Relaxed structures: Fm-3m GeTe(110) on I41/amd ScPO4(100)

3 cells of GeTe(110) on 2 of ScPO4(100), with [001] along [001]; the film is strained by +4.1% and −2.5% in the plane and −1.4% along its normal. The learned potential PET-MAD placed the film on the substrate, for up to three pairs of terminations. DFT then relaxed up to 6 Å on each side of the interface, with the rest of the substrate held and the rest of the film rigid, and the same atoms of each slab alone.

The interface (33 Ge, 96 O, 24 P, 24 Sc and 33 Te atoms), relaxed in r2SCAN+rVV10:
210
Lattice="5.7973 0 0 0 13.1245 0 0 0 56" pbc="T T F"
O 5.401 0 7.271
O 4.744 3.28 7.269
O 5.401 6.562 7.271
O 4.744 9.842 7.269
O 3.33 1.168 8.343
O 1.02 2.113 8.342
O 1.019 4.449 8.34
O 3.327 5.394 8.339
O 3.33 7.73 8.343
O 1.02 8.675 8.342
O 1.019 11.012 8.34
O 3.327 11.956 8.339
P 4.351 -0.001 8.357
P 5.794 3.281 8.356
P 4.351 6.561 8.357
P 5.794 9.843 8.356
Sc 1.358 -0.001 8.514
Sc 2.99 3.281 8.517
Sc 1.358 6.562 8.514
Sc 2.99 9.844 8.517
O 4.89 3.282 9.639
O 5.255 6.56 9.639
O 4.89 9.844 9.639
O 5.255 13.123 9.639
O 2.434 3.282 10.542
O 1.911 6.561 10.542
O 2.434 9.844 10.542
O 1.911 13.123 10.542
P 2.894 0 11.728
Sc 5.777 0.001 11.716
O 3.864 1.189 11.727
O 0.482 2.093 11.727
P 1.454 3.281 11.729
Sc 4.371 3.283 11.716
O 0.483 4.469 11.729
O 3.865 5.374 11.729
P 2.894 6.562 11.728
Sc 5.777 6.564 11.716
O 3.864 7.751 11.727
O 0.482 8.655 11.727
P 1.454 9.843 11.729
Sc 4.371 9.845 11.716
O 0.483 11.031 11.729
O 3.865 11.936 11.729
O 1.927 0 12.915
O 2.421 3.281 12.915
O 1.927 6.562 12.915
O 2.421 9.843 12.915
O 5.32 0 13.823
O 4.825 3.281 13.823
O 5.32 6.562 13.823
O 4.825 9.843 13.823
Sc 1.449 0 15.009
P 4.348 0 15.009
O 3.376 1.186 15.009
O 0.972 2.095 15.009
P 0 3.281 15.009
Sc 2.899 3.281 15.009
O 0.972 4.467 15.009
O 3.376 5.376 15.009
Sc 1.449 6.562 15.009
P 4.348 6.562 15.009
O 3.376 7.748 15.009
O 0.972 8.657 15.009
P 0 9.843 15.009
Sc 2.899 9.843 15.009
O 0.972 11.029 15.009
O 3.376 11.938 15.009
O 5.32 0 16.196
O 4.825 3.281 16.196
O 5.32 6.562 16.196
O 4.825 9.843 16.196
O 1.927 0 17.105
O 2.421 3.281 17.105
O 1.927 6.562 17.105
O 2.421 9.843 17.105
Sc 0 0 18.291
P 2.899 0 18.291
O 3.871 1.186 18.291
O 0.477 2.095 18.291
P 1.449 3.281 18.291
Sc 4.348 3.281 18.291
O 0.477 4.467 18.291
O 3.871 5.376 18.291
Sc 0 6.562 18.291
P 2.899 6.562 18.291
O 3.871 7.748 18.291
O 0.477 8.657 18.291
P 1.449 9.843 18.291
Sc 4.348 9.843 18.291
O 0.477 11.029 18.291
O 3.871 11.938 18.291
O 1.927 0 19.477
O 2.421 3.281 19.477
O 1.927 6.562 19.477
O 2.421 9.843 19.477
O 5.32 0 20.386
O 4.825 3.281 20.386
O 5.32 6.562 20.386
O 4.825 9.843 20.386
P 4.353 0.001 21.579
O 3.376 1.189 21.581
O 0.973 2.095 21.581
P 0 3.283 21.573
Sc 2.89 3.281 21.57
O 0.972 4.472 21.573
O 3.373 5.375 21.578
Sc 1.456 6.566 21.572
P 4.351 6.561 21.576
O 3.377 7.75 21.58
O 0.974 8.653 21.574
P 0 9.842 21.575
Sc 2.899 9.846 21.57
O 0.977 11.029 21.572
O 3.378 11.937 21.575
Sc 1.457 13.12 21.577
O 5.337 -0.001 22.762
O 4.811 3.291 22.757
O 5.333 6.556 22.762
O 4.818 9.844 22.76
O 2.397 3.309 23.658
O 1.945 6.582 23.676
O 2.41 9.834 23.653
O 1.954 13.09 23.655
Sc 0.058 0.017 24.845
O 3.881 1.187 24.822
O 0.456 2.111 24.844
Sc 4.289 3.268 24.801
Sc 0.04 6.551 24.842
O 0.455 11.027 24.847
P 1.457 3.285 24.895
O 0.444 4.454 24.917
O 3.885 5.373 24.851
P 2.919 6.57 24.875
O 3.925 7.738 24.908
O 0.447 8.659 24.875
P 1.435 9.841 24.852
Sc 4.317 9.854 24.854
O 3.927 11.961 24.926
P 2.902 13.12 24.883
O 2.456 3.27 26.048
O 1.925 6.592 26.046
O 2.433 9.843 26.016
O 1.905 13.111 26.034
Te 5.156 1.406 27.923
Te 5.125 5.897 27.979
Te 5.107 10.206 27.951
Ge 2.115 1.499 28.225
Ge 2.095 5.84 28.174
Ge 2.169 10.239 28.256
Ge 5.058 8.209 29.897
Ge 5.075 3.873 29.997
Te 2.206 7.959 30.041
Ge 5.056 12.659 29.986
Te 2.213 3.578 30.102
Te 2.228 12.439 30.092
Te 5.099 1.48 32.141
Te 5.1 5.835 32.128
Te 5.099 10.216 32.133
Ge 2.128 1.751 32.243
Ge 2.086 10.519 32.245
Ge 2.126 6.124 32.25
Te 2.204 3.708 34.228
Ge 5.053 3.98 34.227
Te 2.204 8.083 34.228
Ge 5.053 8.354 34.227
Te 2.204 12.458 34.228
Ge 5.053 12.729 34.227
Te 5.103 1.521 36.299
Ge 2.155 1.792 36.298
Te 5.103 5.896 36.299
Ge 2.155 6.167 36.298
Te 5.103 10.27 36.299
Ge 2.155 10.542 36.298
Te 2.204 3.708 38.371
Ge 5.053 3.98 38.37
Te 2.204 8.083 38.371
Ge 5.053 8.354 38.37
Te 2.204 12.458 38.371
Ge 5.053 12.729 38.37
Te 5.103 1.521 40.442
Ge 2.155 1.792 40.441
Te 5.103 5.896 40.442
Ge 2.155 6.167 40.441
Te 5.103 10.27 40.442
Ge 2.155 10.542 40.441
Te 2.204 3.708 42.514
Ge 5.053 3.98 42.513
Te 2.204 8.083 42.514
Ge 5.053 8.354 42.513
Te 2.204 12.458 42.514
Ge 5.053 12.729 42.513
Ge 2.057 1.71 44.45
Ge 2.057 6.085 44.45
Ge 2.057 10.46 44.45
Te 5.122 1.484 44.579
Te 5.122 5.859 44.579
Te 5.122 10.234 44.579
Te 2.243 3.65 46.621
Te 2.243 8.024 46.621
Te 2.243 12.399 46.621
Ge 5.061 3.809 46.908
Ge 5.061 8.184 46.908
Ge 5.061 12.559 46.908
Ge 2.046 1.514 48.404
Ge 2.046 5.888 48.404
Ge 2.046 10.263 48.404
Te 5.174 1.493 48.782
Te 5.174 5.867 48.782
Te 5.174 10.242 48.782

The strained slab of Fm-3m GeTe(110) alone (33 Ge and 33 Te atoms), relaxed in r2SCAN+rVV10:
66
Lattice="5.7973 0 0 0 13.1245 0 0 0 34.56" pbc="T T F"
Te 5.212 1.48 6.865
Te 5.212 5.855 6.865
Te 5.211 10.229 6.865
Ge 2.056 1.47 7.219
Ge 2.056 5.845 7.218
Ge 2.056 10.22 7.218
Ge 5.098 3.804 8.744
Ge 5.098 8.179 8.743
Ge 5.098 12.554 8.744
Te 2.275 3.617 8.993
Te 2.275 7.991 8.992
Te 2.275 12.366 8.993
Te 5.151 1.46 11.045
Te 5.154 5.835 11.045
Te 5.152 10.209 11.045
Ge 2.086 1.719 11.2
Ge 2.087 6.093 11.199
Ge 2.086 10.468 11.2
Te 2.24 3.701 13.139
Ge 5.089 3.973 13.137
Te 2.24 8.076 13.139
Ge 5.089 8.348 13.137
Te 2.24 12.451 13.139
Ge 5.089 12.723 13.137
Te 5.139 1.514 15.21
Ge 2.191 1.785 15.209
Te 5.139 5.889 15.21
Ge 2.191 6.16 15.209
Te 5.139 10.264 15.21
Ge 2.191 10.535 15.209
Te 2.24 3.701 17.282
Ge 5.089 3.973 17.281
Te 2.24 8.076 17.282
Ge 5.089 8.348 17.281
Te 2.24 12.451 17.282
Ge 5.089 12.723 17.281
Te 5.139 1.514 19.353
Ge 2.191 1.785 19.352
Te 5.139 5.889 19.353
Ge 2.191 6.16 19.352
Te 5.139 10.264 19.353
Ge 2.191 10.535 19.352
Te 2.24 3.701 21.425
Ge 5.089 3.973 21.424
Te 2.24 8.076 21.425
Ge 5.089 8.348 21.424
Te 2.24 12.451 21.425
Ge 5.089 12.723 21.424
Ge 2.093 1.704 23.361
Ge 2.093 6.078 23.361
Ge 2.093 10.453 23.361
Te 5.158 1.478 23.49
Te 5.158 5.853 23.49
Te 5.158 10.227 23.49
Te 2.278 3.643 25.532
Te 2.278 8.018 25.532
Te 2.278 12.393 25.532
Ge 5.096 3.802 25.819
Ge 5.096 8.177 25.819
Ge 5.096 12.552 25.819
Ge 2.082 1.507 27.315
Ge 2.082 5.882 27.315
Ge 2.082 10.257 27.315
Te 5.209 1.486 27.693
Te 5.209 5.861 27.693
Te 5.209 10.235 27.693
